Relaxed surfaces of NaSi12Al12La6O20Th8Ca (R-3m)

Miller indices refer to the conventional cell with roughly a = 4.1 Å, c = 228.2 Å. A slab's termination, or an adsorbate's site, needn't be the most stable one. Unless it was free, the lattice is the bulk crystal's, which may come from another functional.

A (0001) slab (12 Al, 1 Ca, 6 La, 1 Na, 20 O, 12 Si and 8 Th atoms), relaxed in r2SCAN with the first 53 atoms held:
60
Lattice="4.0657 0 0 -2.0329 3.521 0 0 0 89.6434" pbc="T T F"
Al 0 2.347 12.352
Si 2.033 1.174 13.202
La 0 0 15.11
Si 0 2.347 17.123
Al 2.033 1.174 17.882
Al 0 2.347 19.687
Si 2.033 1.174 20.451
La 0 0 22.695
O 0 2.347 23.357
O 0 0 25.048
Th 0 2.347 25.796
O 2.033 1.174 26.565
O 0 2.347 28.16
Th 2.033 1.174 28.944
O 0 0 29.712
O 2.033 1.174 31.318
Th 0 0 32.099
O 0 2.347 32.869
O 0 0 34.465
Th 0 2.347 35.247
O 2.033 1.174 35.983
O 0 2.347 37.667
La 2.033 1.174 38.346
Si 0 0 40.569
Al 0 2.347 41.354
Al 0 0 43.156
Si 0 2.347 43.933
Ca 2.033 1.174 45.831
Si 0 0 47.729
Al 0 2.347 48.507
Al 0 0 50.308
Si 0 2.347 51.093
La 2.033 1.174 53.316
O 0 0 53.995
O 2.033 1.174 55.68
Th 0 0 56.416
O 0 2.347 57.198
O 0 0 58.794
Th 0 2.347 59.564
O 2.033 1.174 60.345
O 0 2.347 61.951
Th 2.033 1.174 62.718
O 0 0 63.502
O 2.033 1.174 65.097
Th 0 0 65.866
O 0 2.347 66.615
O 0 0 68.305
La 0 2.347 68.967
Si 2.033 1.174 71.211
Al 0 0 71.976
Al 2.033 1.174 73.781
Si 0 0 74.539
La 0 2.347 76.552
Na 0 0 8.087
Si 0 2.347 9.819
Al 2.033 1.174 10.561
Si 2.033 1.174 78.422
Al 0 0 79.316
Al 2.033 1.174 81.256
Si 0 0 81.841
